Relaxed crystal structures

ThAu2Ge2 (I4/mmm), relaxed in PBE:
{"group": "I4/mmm", "cell": {"a": 4.435, "c": 10.591}, "sites": [["Th", "2a", 0, 0, 0], ["Au", "4d", 0, 0.5, 0.25], ["Ge", "4e", 0, 0, 0.3846]]}

ThAuSn (P63mc), relaxed in r2SCAN:
{"group": "P6_3mc", "cell": {"a": 4.812, "c": 7.55}, "sites": [["Th", "2a", 0, 0, 0], ["Au", "2b", "1/3", "2/3", 0.3054], ["Sn", "2b", "1/3", "2/3", 0.7457]]}

ThAuSb (P4/nmm), relaxed in r2SCAN:
{"group": "P4/nmm", "origin": 2, "cell": {"a": 4.516, "c": 8.09}, "sites": [["Au", "2a", 0.75, 0.25, 0], ["Th", "2c", 0.25, 0.25, 0.2652], ["Sb", "2c", 0.25, 0.25, 0.6655]]}

ThAuPo (P4/nmm), relaxed in r2SCAN:
{"group": "P4/nmm", "origin": 2, "cell": {"a": 4.442, "c": 8.864}, "sites": [["Au", "2a", 0.75, 0.25, 0], ["Th", "2c", 0.25, 0.25, 0.2348], ["Po", "2c", 0.25, 0.25, 0.6312]]}

ThPtAu (P-6m2), relaxed in r2SCAN:
{"group": "P-6m2", "cell": {"a": 4.665, "c": 3.55}, "sites": [["Th", "1a", 0, 0, 0], ["Au", "1d", "1/3", "2/3", 0.5], ["Pt", "1f", "2/3", "1/3", 0.5]]}

ThPtAu (I4/mmm), relaxed in r2SCAN:
{"group": "I4/mmm", "cell": {"a": 4.253, "c": 14.773}, "sites": [["Au", "4c", 0, 0.5, 0], ["Th", "4e", 0, 0, 0.1637], ["Pt", "4e", 0, 0, 0.3611]]}

ThPtAu (Cmcm), relaxed in r2SCAN:
{"group": "Cmcm", "cell": {"a": 3.764, "b": 14.792, "c": 4.82}, "sites": [["Th", "4c", 0, 0.1017, 0.25], ["Au", "4c", 0, 0.7701, 0.25], ["Pt", "4c", 0, 0.4414, 0.25]]}

ThIrAu (I4/mmm), relaxed in r2SCAN:
{"group": "I4/mmm", "cell": {"a": 4.084, "c": 15.363}, "sites": [["Au", "4c", 0, 0.5, 0], ["Th", "4e", 0, 0, 0.1667], ["Ir", "4e", 0, 0, 0.3622]]}

ThIrAu (I4/mmm), relaxed in PBE:
{"group": "I4/mmm", "cell": {"a": 4.106, "c": 15.385}, "sites": [["Au", "4c", 0, 0.5, 0], ["Th", "4e", 0, 0, 0.1671], ["Ir", "4e", 0, 0, 0.3617]]}

ThIrAu (P4/nmm), relaxed in r2SCAN:
{"group": "P4/nmm", "origin": 2, "cell": {"a": 4.065, "c": 7.76}, "sites": [["Au", "2a", 0.75, 0.25, 0], ["Th", "2c", 0.25, 0.25, 0.3324], ["Ir", "2c", 0.25, 0.25, 0.7194]]}

ThRuAu (P4/nmm), relaxed in PBE:
{"group": "P4/nmm", "origin": 2, "cell": {"a": 4.021, "c": 7.731}, "sites": [["Au", "2a", 0.75, 0.25, 0], ["Th", "2c", 0.25, 0.25, 0.339], ["Ru", "2c", 0.25, 0.25, 0.7228]]}

ThRhAu (P4/nmm), relaxed in PBE:
{"group": "P4/nmm", "origin": 2, "cell": {"a": 4.026, "c": 7.879}, "sites": [["Au", "2a", 0.75, 0.25, 0], ["Th", "2c", 0.25, 0.25, 0.3286], ["Rh", "2c", 0.25, 0.25, 0.7159]]}

ThRhAu (P4/nmm), relaxed in r2SCAN:
{"group": "P4/nmm", "origin": 2, "cell": {"a": 3.995, "c": 7.898}, "sites": [["Au", "2a", 0.75, 0.25, 0], ["Th", "2c", 0.25, 0.25, 0.3274], ["Rh", "2c", 0.25, 0.25, 0.7175]]}
